Relaxed structures: P21/m ZrS3(001) on I4/mmm Ca4Sb2O(001)

6 cells of ZrS3(001) on 5 of Ca4Sb2O(001), with [010] along [2-10]; the film is strained by +1.7% and −4.1% in the plane and +1.5% along its normal. The learned potential PET-MAD placed the film on the substrate, for up to three pairs of terminations. DFT then relaxed up to 6 Å on each side of the interface, with the rest of the substrate held and the rest of the film rigid, and the same atoms of each slab alone.

The interface (60 Ca, 15 O, 108 S, 30 Sb and 36 Zr atoms), relaxed in r2SCAN+rVV10:
249
Lattice="4.679 9.358 0 -9.358 4.679 0 0 0 64" pbc="T T F"
Ca 0 0 7.627
Ca -4.679 4.679 7.627
Ca 0 4.679 7.627
Ca -4.679 9.357 7.627
Ca 0 9.357 7.627
Sb -2.343 2.341 7.862
Sb -7.022 7.02 7.862
Sb -2.343 7.02 7.862
Sb 2.336 7.02 7.862
Sb -2.343 11.699 7.862
O -4.679 4.677 10.095
O 0 4.677 10.095
O -4.679 9.356 10.095
O 0 9.356 10.095
O 4.679 9.356 10.095
Ca -4.678 2.338 10.153
Ca 0.001 2.338 10.153
Ca -7.02 4.676 10.152
Ca -2.341 4.676 10.152
Ca 2.338 4.676 10.152
Ca -4.678 7.017 10.153
Ca 0.001 7.017 10.153
Ca -2.341 9.355 10.152
Ca 2.338 9.355 10.152
Ca -4.678 11.696 10.153
Sb -2.34 2.34 12.42
Sb -7.018 7.019 12.42
Sb -2.339 7.019 12.42
Sb 2.34 7.019 12.42
Sb -2.34 11.697 12.42
Ca 0 0 12.842
Ca -4.679 4.679 12.842
Ca 0 4.679 12.842
Ca -4.679 9.358 12.842
Ca 0 9.358 12.842
Ca -2.34 2.34 15.596
Ca -7.018 7.019 15.596
Ca -2.339 7.019 15.596
Ca 2.34 7.019 15.596
Ca -2.34 11.697 15.596
Sb 0 0 16.018
Sb -4.679 4.679 16.018
Sb 0 4.679 16.018
Sb -4.679 9.358 16.018
Sb 0 9.358 16.018
Ca -4.679 2.339 18.282
O -2.34 2.34 18.282
Ca 0 2.34 18.282
Ca -7.018 4.679 18.282
Ca -2.34 4.679 18.282
Ca 2.339 4.679 18.282
O -7.018 7.019 18.282
Ca -4.679 7.019 18.282
O -2.339 7.019 18.282
Ca 0 7.018 18.282
O 2.34 7.019 18.282
Ca -2.34 9.358 18.282
Ca 2.339 9.358 18.282
Ca -4.679 11.697 18.282
O -2.34 11.697 18.282
Sb 0 0 20.546
Sb -4.679 4.679 20.546
Sb 0 4.679 20.546
Sb -4.679 9.358 20.546
Sb 0 9.358 20.546
Ca -2.34 2.34 20.968
Ca -7.018 7.019 20.968
Ca -2.339 7.019 20.968
Ca 2.34 7.019 20.968
Ca -2.34 11.697 20.968
Ca 0 0 23.722
Ca -4.679 4.679 23.722
Ca 0 4.679 23.722
Ca -4.679 9.358 23.722
Ca 0 9.358 23.722
Sb -2.34 2.34 24.144
Sb -7.018 7.019 24.144
Sb -2.339 7.019 24.144
Sb 2.34 7.019 24.144
Sb -2.34 11.697 24.144
O 0 0.002 26.227
O -4.682 4.677 26.184
Ca 0.003 2.317 26.407
Ca -4.684 2.358 26.409
Ca -7.013 4.677 26.398
Ca -2.363 4.68 26.401
Ca -4.682 6.992 26.414
Ca -0.004 7.02 26.413
Ca -7.015 9.353 26.426
Ca -2.343 9.355 26.406
O -0.005 9.359 26.421
Ca 2.347 9.366 26.407
Ca -4.679 11.725 26.409
O 0.001 4.672 26.465
O -4.682 9.361 26.464
Sb -2.352 2.35 28.657
Sb -7.015 6.974 28.679
Sb -2.358 7.003 28.661
Sb 2.347 7.046 28.671
Sb -2.335 11.718 28.657
Ca -0.019 4.666 29.03
Ca -4.661 9.381 29.047
Ca -0.034 9.328 29.092
Ca -0.004 0.011 29.34
Ca -4.659 4.694 29.386
S 0.072 3.995 31.984
S -4.622 6.328 32.009
S -0.039 7.96 31.993
S -4.742 10.285 31.985
S -1.41 0.819 32.092
S -3.259 1.748 32.133
S -6.087 3.188 32.105
S -7.943 4.106 32.092
S -1.794 4.899 32.194
S 1.796 7.027 32.25
S -6.464 7.252 32.246
S -2.877 9.379 32.189
Zr -1.556 2.84 33.747
Zr -0.007 5.981 33.746
Zr -3.108 11.436 33.742
Zr -6.244 5.207 33.767
Zr -4.662 8.308 33.751
Zr 1.574 9.079 33.763
S 0.777 1.686 34.588
S -3.899 4.021 34.586
S 2.343 4.802 34.588
S -2.336 7.143 34.584
S 3.914 7.917 34.587
S -0.772 10.262 34.585
S -0.768 4.409 35.64
S -3.901 9.878 35.64
S -2.329 1.294 35.656
S -7.019 3.629 35.651
S -5.44 6.754 35.658
S 0.769 7.53 35.657
Zr 0.004 0.122 36.5
Zr -4.675 2.462 36.5
Zr 1.564 3.242 36.5
Zr -3.115 5.581 36.5
Zr 3.123 6.361 36.5
Zr -1.556 8.701 36.5
S -0.138 2.153 38.118
S -2.969 3.555 38.112
S -4.817 4.492 38.118
S 1.422 5.272 38.118
S -7.648 5.895 38.112
S -1.409 6.675 38.112
S -3.257 7.611 38.118
S 2.981 8.391 38.118
S -6.088 9.014 38.112
S 0.15 9.794 38.112
S -1.698 10.731 38.118
S -4.529 12.133 38.112
S -2.479 1.354 41.198
S -4.326 2.291 41.214
S -7.158 3.694 41.198
S -0.92 4.473 41.198
S -9.005 4.631 41.214
S -2.766 5.411 41.214
S -5.599 6.813 41.198
S 0.64 7.593 41.198
S -7.445 7.75 41.214
S -1.207 8.53 41.214
S -4.039 9.932 41.198
S -5.886 10.869 41.214
Zr -2.619 3.379 42.823
Zr -7.298 5.719 42.823
Zr -1.059 6.499 42.823
Zr -5.738 8.838 42.823
Zr 0.501 9.618 42.823
Zr -4.178 11.957 42.823
S -0.278 2.213 43.681
S -4.957 4.553 43.681
S 1.282 5.332 43.681
S -3.397 7.672 43.681
S 2.841 8.452 43.681
S -1.838 10.791 43.681
S -3.397 1.82 44.724
S -8.076 4.16 44.724
S -1.837 4.94 44.724
S -6.516 7.279 44.724
S -0.278 8.059 44.724
S -4.957 10.398 44.724
Zr -1.056 0.653 45.583
Zr -5.736 2.992 45.583
Zr 0.503 3.772 45.583
Zr -4.176 6.112 45.583
Zr 2.063 6.891 45.583
Zr -2.616 9.231 45.583
S 0.649 1.746 47.195
S -1.198 2.683 47.2
S -4.029 4.086 47.195
S 2.209 4.865 47.195
S -5.878 5.022 47.2
S 0.361 5.802 47.2
S -2.47 7.205 47.195
S 3.769 7.985 47.195
S -4.318 8.142 47.2
S 1.921 8.921 47.2
S -0.91 10.324 47.195
S -2.758 11.261 47.2
S -0.708 0.482 50.297
S -3.54 1.884 50.281
S -5.387 2.822 50.297
S 0.852 3.601 50.297
S -8.219 4.224 50.281
S -1.98 5.004 50.281
S -3.827 5.941 50.297
S 2.412 6.721 50.297
S -6.659 7.343 50.281
S -0.421 8.123 50.281
S -2.267 9.06 50.297
S -5.1 10.462 50.281
Zr -3.679 3.91 51.906
Zr -8.358 6.249 51.906
Zr -2.119 7.029 51.906
Zr -6.798 9.368 51.906
Zr -0.56 10.148 51.906
Zr -5.239 12.488 51.906
S -1.338 2.738 52.769
S -6.017 5.078 52.769
S 0.222 5.858 52.769
S -4.457 8.197 52.769
S 1.781 8.977 52.769
S -2.898 11.316 52.769
S -4.459 2.35 53.799
S -9.138 4.689 53.799
S -2.899 5.469 53.799
S -7.578 7.809 53.799
S -1.339 8.589 53.799
S -6.019 10.928 53.799
Zr -2.12 1.181 54.667
Zr -6.799 3.52 54.667
Zr -0.56 4.3 54.667
Zr -5.239 6.64 54.667
Zr 1 7.42 54.667
Zr -3.679 9.759 54.667
S -0.419 2.277 56.291
S -2.269 3.207 56.282
S -5.098 4.617 56.291
S 1.141 5.397 56.291
S -6.948 5.546 56.282
S -0.71 6.326 56.282
S -3.538 7.736 56.291
S 2.7 8.516 56.291
S -5.389 8.665 56.282
S 0.85 9.445 56.282
S -1.978 10.855 56.291
S -3.829 11.785 56.282

The strained slab of P21/m ZrS3(001) alone (108 S and 36 Zr atoms), relaxed in r2SCAN+rVV10:
144
Lattice="4.679 9.358 0 -9.358 4.679 0 0 0 38.4" pbc="T T F"
S -1.417 0.829 7.129
S -3.271 1.757 7.133
S -6.096 3.168 7.129
S 0.143 3.948 7.129
S -7.95 4.096 7.133
S -1.712 4.876 7.133
S -4.536 6.287 7.129
S 1.702 7.067 7.129
S -6.391 7.216 7.133
S -0.152 7.995 7.133
S -2.977 9.407 7.129
S -4.831 10.335 7.133
Zr -1.562 2.851 8.742
Zr -6.241 5.191 8.742
Zr -0.003 5.971 8.742
Zr -4.682 8.31 8.743
Zr 1.557 9.09 8.742
Zr -3.122 11.43 8.742
S 0.777 1.682 9.596
S -3.902 4.021 9.596
S 2.336 4.801 9.596
S -2.343 7.141 9.596
S 3.896 7.921 9.596
S -0.783 10.26 9.596
S -2.342 1.292 10.646
S -7.021 3.631 10.646
S -0.782 4.411 10.646
S -5.461 6.75 10.646
S 0.777 7.53 10.646
S -3.902 9.87 10.646
Zr -0.003 0.121 11.498
Zr -4.682 2.461 11.498
Zr 1.557 3.24 11.498
Zr -3.122 5.58 11.498
Zr 3.116 6.36 11.498
Zr -1.563 8.699 11.498
S -0.145 2.151 13.116
S -2.976 3.554 13.11
S -4.824 4.491 13.116
S 1.415 5.271 13.116
S -7.655 5.893 13.11
S -1.416 6.673 13.11
S -3.264 7.61 13.116
S 2.974 8.39 13.116
S -6.095 9.013 13.11
S 0.143 9.793 13.11
S -1.705 10.729 13.116
S -4.536 12.132 13.11
S -2.486 1.353 16.196
S -4.333 2.29 16.212
S -7.165 3.692 16.196
S -0.927 4.472 16.196
S -9.012 4.629 16.212
S -2.773 5.409 16.212
S -5.606 6.811 16.196
S 0.633 7.591 16.196
S -7.452 7.749 16.212
S -1.214 8.529 16.212
S -4.046 9.931 16.196
S -5.893 10.868 16.212
Zr -2.626 3.378 17.821
Zr -7.305 5.717 17.821
Zr -1.066 6.497 17.821
Zr -5.745 8.837 17.821
Zr 0.494 9.617 17.821
Zr -4.185 11.956 17.821
S -0.285 2.212 18.679
S -4.964 4.551 18.679
S 1.275 5.331 18.679
S -3.404 7.67 18.679
S 2.834 8.45 18.679
S -1.845 10.79 18.679
S -3.404 1.819 19.722
S -8.083 4.158 19.722
S -1.845 4.938 19.722
S -6.524 7.278 19.722
S -0.285 8.057 19.722
S -4.964 10.397 19.722
Zr -1.063 0.651 20.581
Zr -5.742 2.991 20.581
Zr 0.496 3.771 20.581
Zr -4.183 6.11 20.581
Zr 2.056 6.89 20.581
Zr -2.623 9.229 20.581
S 0.642 1.745 22.193
S -1.206 2.681 22.198
S -4.037 4.084 22.193
S 2.202 4.864 22.193
S -5.885 5.021 22.198
S 0.354 5.801 22.198
S -2.477 7.204 22.193
S 3.762 7.983 22.193
S -4.325 8.14 22.198
S 1.914 8.92 22.198
S -0.917 10.323 22.193
S -2.765 11.259 22.198
S -0.715 0.481 25.295
S -3.547 1.883 25.279
S -5.394 2.82 25.295
S 0.845 3.6 25.295
S -8.226 4.222 25.279
S -1.987 5.002 25.279
S -3.834 5.939 25.295
S 2.405 6.719 25.295
S -6.666 7.342 25.279
S -0.428 8.121 25.279
S -2.274 9.059 25.295
S -5.107 10.461 25.279
Zr -3.686 3.908 26.904
Zr -8.365 6.248 26.904
Zr -2.126 7.027 26.904
Zr -6.805 9.367 26.904
Zr -0.567 10.147 26.904
Zr -5.246 12.486 26.904
S -1.345 2.737 27.767
S -6.024 5.077 27.767
S 0.214 5.856 27.767
S -4.464 8.196 27.767
S 1.774 8.976 27.767
S -2.905 11.315 27.767
S -4.466 2.349 28.797
S -9.145 4.688 28.797
S -2.906 5.468 28.797
S -7.585 7.807 28.797
S -1.346 8.587 28.797
S -6.025 10.927 28.797
Zr -2.127 1.179 29.665
Zr -6.806 3.519 29.665
Zr -0.567 4.299 29.665
Zr -5.246 6.638 29.665
Zr 0.993 7.418 29.665
Zr -3.686 9.758 29.665
S -0.426 2.276 31.289
S -2.276 3.205 31.28
S -5.105 4.615 31.289
S 1.134 5.395 31.289
S -6.955 5.545 31.28
S -0.717 6.325 31.28
S -3.545 7.735 31.289
S 2.693 8.514 31.289
S -5.396 8.664 31.28
S 0.843 9.444 31.28
S -1.986 10.854 31.289
S -3.836 11.783 31.28
